Relaxed point defects in CuGeI3 (P-3m1)

Each is one defect in a periodic cell, named by the atoms that it adds and removes. Nearby atoms may have rearranged, and its site needn't be the most stable one. Unless it was free, the lattice is the bulk crystal's, which may come from another functional.

One interstitial H atom (Cu14Ge14HI42, charge +1), relaxed in r2SCAN+rVV10:
71
Lattice="-8.3381 -7.221 0 2.0845 -10.8315 0 -2.0845 -3.6105 21.0476" pbc="T T T"
Cu -1.585 -10.472 0.396
Cu -6.43 -13.304 0.741
Cu -2.035 -13.054 0.667
Cu -4.076 -9.586 0.655
Cu -2.17 -5.979 0.681
Cu -0.016 -2.382 0.67
Cu -6.153 -6.001 0.763
I -4.268 -12.031 1.792
I -6.252 -8.414 1.88
I -0.072 -4.774 1.895
I -4.176 -4.679 1.888
I -6.305 -15.664 1.956
I 0.024 -12.027 1.952
I -2.153 -8.343 1.959
H -6.087 -14.561 3.489
I -6.181 -13.385 5.049
I -2.037 -13.313 5.272
I -8.305 -9.714 5.274
I -4.13 -9.707 5.271
I 0.037 -9.725 5.273
I -6.195 -6.113 5.257
I -2.058 -6.105 5.262
Ge -6.242 -18.133 7.028
Ge -4.066 -14.572 7.049
Ge -4.083 -7.304 6.985
Ge -2.049 -10.965 7.056
Ge -6.196 -10.844 7.109
Ge 0.025 -7.354 7.073
Ge -2.006 -3.691 7.06
I -6.188 -15.738 8.81
I -8.285 -12.122 8.826
I -4.108 -12.122 8.823
I 0.064 -12.122 8.818
I -6.188 -8.596 8.797
I -1.973 -8.482 8.802
I -4.145 -4.896 8.807
I -4.159 -16.852 12.207
I -6.235 -13.226 12.205
I -2.066 -13.229 12.21
I -8.317 -9.614 12.214
I -4.143 -9.614 12.21
I 0.022 -9.618 12.21
I -2.078 -6.001 12.21
Ge -6.231 -18.053 13.999
Ge -8.311 -14.433 13.981
Ge -4.14 -14.43 13.982
Ge -6.223 -10.824 13.984
Ge -2.052 -10.823 13.997
Ge -4.142 -7.209 13.986
Ge -2.063 -3.591 13.994
I -6.218 -15.634 15.762
I -2.045 -15.628 15.764
I -8.301 -12.024 15.763
I -4.122 -12.036 15.764
I 0.029 -12.032 15.784
I -6.217 -8.428 15.773
I -2.04 -8.417 15.765
I -4.087 -16.846 19.086
I -6.264 -13.058 19.08
I -2.051 -5.938 19.137
I -8.202 -16.677 19.231
I -8.336 -9.533 19.235
I -4.096 -9.52 19.161
I -2.041 -13.136 19.477
Cu -8.243 -19.03 20.346
Cu -5.815 -15.319 20.298
Cu -2.038 -15.692 20.37
Cu -8.335 -11.962 20.365
Cu -4.242 -11.864 20.372
Cu -6.188 -8.372 20.36
Cu -1.989 -8.31 20.361

One interstitial H atom (Cu14Ge14HI42, charge -1), loosely relaxed in r2SCAN+rVV10:
71
Lattice="-8.3381 -7.221 0 2.0845 -10.8315 0 -2.0845 -3.6105 21.0476" pbc="T T T"
Cu -2.22 -13.276 0.585
Cu 1.063 -10.086 0.579
Cu -4.275 -9.595 0.585
Cu -2.441 -6.134 0.686
Cu -0.24 -2.511 0.765
Cu -6.562 -13.243 1.027
Cu -6.877 -6.202 1.01
I -4.603 -4.891 1.617
I -4.289 -12.029 1.81
I -0.199 -12.031 1.843
I -6.377 -8.649 1.932
I -2.28 -8.457 1.871
I -0.377 -4.841 1.945
I -6.593 -15.475 2.356
I -2.146 -13.213 5.267
I -6.3 -13.145 5.321
I -8.397 -9.588 5.289
I -4.22 -9.598 5.297
I -0.098 -9.625 5.331
I -6.301 -5.993 5.297
I -2.154 -5.995 5.285
Ge -2.125 -3.579 7.036
Ge -6.285 -18.041 7.079
Ge -4.202 -14.394 7.07
Ge -6.277 -10.808 7.07
Ge -2.116 -10.788 7.062
Ge -4.234 -7.187 7.052
Ge -0.052 -7.182 7.076
I -6.285 -15.615 8.836
I -8.375 -12.009 8.835
I -0.014 -12.026 8.841
I -2.096 -8.4 8.846
I -4.193 -4.777 8.836
I -4.233 -12.031 8.873
I -6.275 -8.355 8.875
I -4.155 -16.775 12.202
I -6.225 -13.181 12.208
I -2.08 -13.184 12.214
I -8.311 -9.566 12.2
I -4.147 -9.566 12.196
I 0.005 -9.601 12.181
I -2.016 -5.918 12.162
Ge -6.241 -17.981 13.972
Ge -8.322 -14.375 13.974
Ge -4.133 -14.383 14.007
Ge -6.195 -10.777 13.961
Ge -2.032 -10.773 14.006
Ge -4.138 -7.153 13.962
Ge -2.052 -3.562 13.969
I -8.305 -12.023 15.709
I -6.15 -8.335 15.684
I -6.225 -15.607 15.76
I -2.022 -15.589 15.755
I -4.128 -11.981 15.766
I 0.044 -11.977 15.767
I -2.03 -8.373 15.761
I -7.858 -9.672 18.727
I -4.026 -16.806 19.051
I -6.245 -13.289 19.064
I -2.216 -13.22 19.237
I -3.93 -9.596 19.182
I -1.882 -6.044 19.241
I -8.17 -17.109 19.499
Cu -7.961 -19.746 19.972
Cu -6.045 -8.351 20.157
Cu -1.932 -15.696 20.27
Cu -6.05 -15.59 20.271
Cu -4.324 -11.96 20.355
Cu -8.152 -11.74 20.365
Cu -1.878 -8.414 20.448
H -7.885 -21.217 20.841

One interstitial H atom (Cu14Ge14HI42, atomic moments summing to 0.8 μB), relaxed in r2SCAN+rVV10:
71
Lattice="-8.3381 -7.221 0 2.0845 -10.8315 0 -2.0845 -3.6105 21.0476" pbc="T T T"
Cu -2.235 -13.293 0.594
Cu 0.967 -10.133 0.606
Cu -4.189 -9.642 0.579
Cu -2.364 -6.131 0.692
Cu -0.252 -2.519 0.752
Cu -6.487 -13.253 0.857
Cu -6.751 -6.204 0.884
I -4.495 -4.89 1.716
I -4.285 -12.04 1.799
I -6.36 -8.616 1.835
I -0.189 -12.079 1.9
I -2.239 -8.464 1.878
I -0.269 -4.87 1.913
I -6.473 -15.503 2.185
I -6.303 -13.184 5.301
I -2.149 -13.221 5.269
I -8.393 -9.598 5.284
I -4.228 -9.606 5.288
I -0.08 -9.622 5.312
I -6.303 -6.001 5.292
I -2.15 -6.001 5.28
Ge -2.131 -3.595 7.049
Ge -6.295 -18.039 7.073
Ge -4.209 -14.41 7.071
Ge -6.287 -10.803 7.072
Ge -2.131 -10.809 7.062
Ge -4.221 -7.2 7.06
Ge -0.052 -7.194 7.076
I -6.285 -15.623 8.837
I -8.378 -12.016 8.837
I -0.026 -12.025 8.835
I -2.101 -8.415 8.843
I -4.195 -4.793 8.834
I -4.209 -12.027 8.856
I -6.277 -8.384 8.858
I -4.154 -16.797 12.217
I -6.233 -13.194 12.223
I -2.077 -13.183 12.222
I -8.311 -9.582 12.215
I -4.15 -9.571 12.219
I 0.014 -9.589 12.209
I -2.05 -5.949 12.205
Ge -6.229 -18.003 13.979
Ge -8.316 -14.395 13.985
Ge -4.131 -14.393 13.994
Ge -6.214 -10.785 13.974
Ge -2.045 -10.778 13.999
Ge -4.131 -7.163 13.979
Ge -2.056 -3.559 13.983
I -8.298 -12 15.74
I -6.186 -8.37 15.724
I -6.218 -15.611 15.758
I -2.03 -15.592 15.765
I -4.125 -11.99 15.764
I 0.044 -11.992 15.77
I -2.035 -8.378 15.772
I -6.219 -13.258 19.044
I -7.983 -9.612 18.964
I -4.058 -16.804 19.064
I -3.977 -9.584 19.167
I -1.929 -5.981 19.229
I -8.214 -17 19.332
I -2.208 -13.218 19.272
Cu -8.12 -19.574 20.045
Cu -2.005 -15.725 20.323
Cu -6.072 -15.568 20.269
Cu -8.107 -11.832 20.314
Cu -6.005 -8.304 20.25
Cu -4.311 -11.942 20.365
Cu -1.914 -8.363 20.398
H -7.987 -21.057 20.875
